Relaxed surfaces of SnGe4O9 (C2)

Miller indices refer to the conventional cell with roughly a = 7.3 Å, b = 11.4 Å, c = 4.7 Å, beta = 115.1°. A slab's termination, or an adsorbate's site, needn't be the most stable one. Unless it was free, the lattice is the bulk crystal's, which may come from another functional.

A (100) slab (16 Ge, 36 O and 4 Sn atoms), relaxed in r2SCAN:
56
Lattice="4.6451 0 0 0 11.5045 0 0 0 28.3849" pbc="T T F"
O 0.135 8.733 7.23
O 4.272 5.763 7.932
Ge 3.977 7.436 8.148
O 2.608 10.54 8.068
O 2.302 7.847 8.407
Ge 1.313 9.358 8.387
Sn 1.436 5.081 8.985
O 1.458 2.981 9.112
O 0.482 10.59 9.432
Ge 3.413 10.865 9.583
O 0.128 7.879 9.739
O 3.179 0.878 10.408
Ge 2.284 2.416 10.5
O 2.843 9.672 10.791
O 3.477 3.584 11.038
Ge 3.804 8.247 11.155
O 2.756 6.898 11.407
O 0.994 4.898 11.616
O 1.08 2.118 11.818
O 0.262 8.591 12.446
Ge 4.619 3.599 12.473
Ge 2.257 5.663 12.537
Sn 0.098 0.313 12.613
O 3.647 2.1 13.292
O 3.566 4.869 13.366
O 1.114 3.655 13.965
O 1.643 6.584 13.977
Ge 0.829 8.181 14.038
Ge 2.269 2.429 14.347
O 1.455 0.832 14.408
O 1.984 9.407 14.42
O 4.177 10.621 15.019
O 4.097 7.852 15.093
Sn 3 6.066 15.772
Ge 0.841 11.415 15.848
O 2.836 2.839 15.938
Ge 3.125 9.351 15.911
O 2.019 7.87 16.567
O 2.105 10.651 16.769
O 0.343 1.145 16.978
Ge 3.939 2.495 17.23
O 4.266 9.336 17.347
O 0.256 3.92 17.594
Ge 0.815 8.168 17.884
O 4.565 6.631 17.977
O 2.97 2.127 18.646
Ge 4.331 5.112 18.802
O 2.617 4.838 18.953
O 1.641 8.733 19.273
Sn 1.662 10.833 19.4
O 0.796 2.095 19.978
Ge 1.786 3.606 19.998
Ge 3.767 1.684 20.237
O 0.49 4.788 20.317
O 3.472 0.011 20.453
O 2.963 2.981 21.155

A (100) slab (24 Ge, 54 O and 6 Sn atoms), relaxed in r2SCAN with the first 28 atoms held:
84
Lattice="4.6451 0 0 0 11.5045 0 0 0 35.0906" pbc="T T F"
Ge 2.299 2.312 14.395
O 1.952 9.287 14.394
O 1.405 0.786 14.539
O 4.134 10.51 14.993
O 4.148 7.746 15.158
O 3.098 2.771 15.869
Sn 3.098 5.887 15.869
Ge 3.098 9.246 15.869
Ge 0.776 11.274 15.869
O 2.049 7.746 16.579
O 2.063 10.51 16.745
O 0.147 0.786 17.199
Ge 3.898 2.312 17.343
O 4.245 9.287 17.344
O 0.406 3.535 17.747
Ge 0.753 8.064 17.748
O 4.504 6.539 17.892
O 2.587 4.758 18.345
O 2.602 1.993 18.511
Sn 1.552 0.135 19.222
Ge 1.552 3.494 19.222
Ge 3.874 5.521 19.222
O 1.552 8.523 19.222
O 0.502 1.993 19.932
O 0.517 4.758 20.098
O 3.245 6.539 20.551
O 2.698 3.535 20.697
Ge 2.351 8.064 20.696
O 0.124 8.583 7.237
O 4.26 5.61 7.938
O 2.592 10.396 8.076
Ge 3.967 7.282 8.151
O 2.293 7.698 8.414
Ge 1.301 9.206 8.395
Sn 1.426 4.922 9.002
O 1.472 2.817 9.119
O 0.468 10.437 9.442
Ge 3.4 10.709 9.591
O 0.117 7.727 9.743
O 3.183 0.714 10.445
Ge 2.297 2.267 10.513
O 2.82 9.516 10.791
O 3.501 3.427 11.028
Ge 3.78 8.089 11.151
O 2.74 6.738 11.41
O 1.012 4.735 11.618
O 1.083 1.971 11.825
Ge 4.627 3.453 12.48
O 0.212 8.459 12.457
Sn 0.088 0.192 12.591
Ge 2.255 5.511 12.563
O 3.624 1.944 13.272
O 3.581 4.717 13.359
O 1.14 3.523 13.974
O 1.637 6.445 13.978
Ge 0.828 8.025 14.018
O 3.014 0.692 21.113
Ge 3.822 2.273 21.072
O 3.511 9.275 21.117
O 1.069 10.469 21.731
O 1.026 7.696 21.819
Sn 4.562 5.945 22.499
Ge 2.396 11.264 22.528
O 4.439 2.707 22.634
Ge 0.024 9.206 22.611
O 3.567 7.723 23.266
O 3.638 10.487 23.472
O 1.91 0.986 23.681
Ge 0.87 2.337 23.939
O 1.149 9.179 24.063
O 1.83 3.763 24.299
O 1.468 6.467 24.646
Ge 2.353 8.019 24.577
O 4.533 1.975 25.347
Ge 1.25 4.957 25.5
O 4.182 4.685 25.648
O 3.179 8.57 25.972
Sn 3.225 10.675 26.088
O 2.357 1.946 26.677
Ge 3.349 3.454 26.695
Ge 0.683 1.53 26.94
O 2.058 4.644 27.015
O 0.391 11.362 27.153
O 4.526 2.831 27.854

A (13-1) slab (16 Ge, 36 O and 4 Sn atoms), relaxed in r2SCAN with the first 27 atoms held:
56
Lattice="6.883 0 0 -1.8705 8.8977 0 0 0 26.9824" pbc="T T F"
O 2.27 2.562 11.065
O 3.51 5.059 11.161
Ge 3.965 3.186 11.541
Ge 3.441 0.149 11.625
O 4.586 1.449 11.726
Ge -0.569 5.336 11.814
O 2.725 7.693 11.811
Sn 5.012 8.81 11.904
O 5.661 3.758 12.079
Ge 2.664 6.017 12.391
O 1.047 5.38 12.452
O 5.468 6.706 12.557
O 2.288 0.188 12.991
O 3.345 3.289 13.285
O 3.317 6.014 13.991
O 4.557 8.512 14.087
Ge 5.012 6.639 14.467
Ge 4.489 3.602 14.551
O 5.642 2.248 14.737
O 5.633 4.902 14.652
Ge 0.478 8.789 14.739
Sn 1.047 3.365 14.83
O -0.175 7.211 15.005
Ge 5.582 0.572 15.316
O 2.095 8.833 15.378
O 1.503 1.261 15.483
O 3.335 3.641 15.917
O 5.398 2.386 7.27
Sn 4.308 4.146 7.285
O -0.902 5.28 7.435
O 1.049 7.122 8.121
O 2.314 1.387 8.262
Ge 0.286 5.554 8.62
O 1.427 4.179 8.764
Ge 1.134 8.733 8.776
Ge 5.369 1.855 8.9
O 4.695 0.209 9.106
Ge 1.58 2.554 9.45
O 0.033 1.751 9.733
O 4.417 3.142 9.653
O -0.469 5.879 10.166
O 0.424 8.587 10.422
O 4.531 6.776 16.255
Ge -0.802 7.02 16.93
O 6.263 0.62 16.953
O 0.5 3.055 17.021
Ge 1.073 1.226 17.247
Ge 3.273 3.425 17.685
O -0.202 8.435 17.694
O -0.128 5.683 17.82
O 2.489 1.9 18.115
Ge -0.426 3.927 18.244
O 4.907 3.198 18.274
O 2.728 4.888 18.4
Sn 1.496 5.704 19.741
O 0.303 4.025 19.794

A (110) slab (8 Ge, 18 O and 2 Sn atoms), relaxed in r2SCAN with the first 12 atoms held:
28
Lattice="4.6451 0 0 1.5466 6.6581 0 0 0 24.7549" pbc="T T F"
Ge 5.439 6.32 10.857
Sn 3.093 3.494 11.384
O 4.143 5.457 11.706
O 0.4 0.515 11.821
O 2.043 4.741 12.933
O 2.582 1.271 12.955
Ge 3.093 6.396 13.075
O 4.498 3.037 13.46
Ge 3.869 1.489 14.096
Ge 5.392 4.428 14.103
O 4.24 5.688 14.37
O 0.512 0.388 14.469
O 1.158 4.266 7.043
O 3.55 1.858 7.062
O 3.025 6.433 7.472
Ge 4.695 3.042 7.761
Ge 2.399 1.091 8.205
Ge 2.273 5.019 8.206
O 3.629 4.027 8.727
O 1.175 2.203 8.795
O 3.276 0.779 9.655
O 1.584 5.098 9.825
O 1.332 3.938 15.623
O 3.447 1.965 15.704
Ge 2.386 2.974 16.724
Sn 2.242 6.415 17.14
O 1.597 1.638 17.534
O 3.083 4.378 17.495

A (20-1) slab (16 Ge, 36 O and 4 Sn atoms), relaxed in r2SCAN with the first 25 atoms held:
56
Lattice="7.3438 0 0 -1.6675 7.1519 0 0 0 28.8308" pbc="T T F"
O 3.403 1.081 11.456
Ge 0.275 5.881 12.296
O 4.092 3.891 12.369
O 5.886 1.73 12.55
Ge 4.697 0.297 12.71
Sn 2.066 2.385 12.71
O -0.375 4.323 12.71
O 1.904 5.966 12.869
O 1.059 0.07 13.051
Ge 5.598 3.335 13.123
O 3.64 1.38 13.963
O 4.056 6.709 14.065
Ge 7.265 0.272 14.415
O 0.266 1.935 14.766
O 5.363 3.55 14.868
Ge 3.903 1.199 15.708
O -1.291 6.361 15.78
O 0.502 4.199 15.962
Ge 6.657 2.767 16.121
Sn 4.026 4.855 16.121
O 1.585 6.792 16.121
O 5.531 1.284 16.28
O 3.019 2.539 16.462
Ge 0.215 5.805 16.535
O 5.6 3.849 17.374
O 5.218 4.398 7.118
O 0.424 0.858 7.467
Sn 4.634 6.435 7.46
O 0.761 3.931 8.278
Ge 4.948 3.429 8.521
Ge 0.414 2.168 8.609
O 3.568 2.332 8.596
O 1.786 6.696 8.864
O 6.124 2.337 9.219
Ge 1.128 5.155 9.474
O 4.775 4.825 9.62
Ge 3.045 1.069 9.709
O 1.379 1.585 9.958
O 2.245 4.341 10.551
O -0.057 5.88 10.561
Ge 3.783 5.027 11.051
O 3.947 6.699 11.321
O 0.301 2.061 17.524
Ge 1.908 2.623 17.866
O 2.215 4.316 18.303
O -0.06 6.097 18.25
O 2.384 1.513 19.093
Ge 5.714 3.718 19.184
Ge 1.145 5.272 19.345
Sn 5.434 7.09 19.543
O 5.146 2.084 19.559
O 4.827 5.16 19.615
O 0.015 4.006 19.903
O 2.075 6.539 20.065
Ge 3.638 1.27 20.347
O 3.371 1.672 21.908
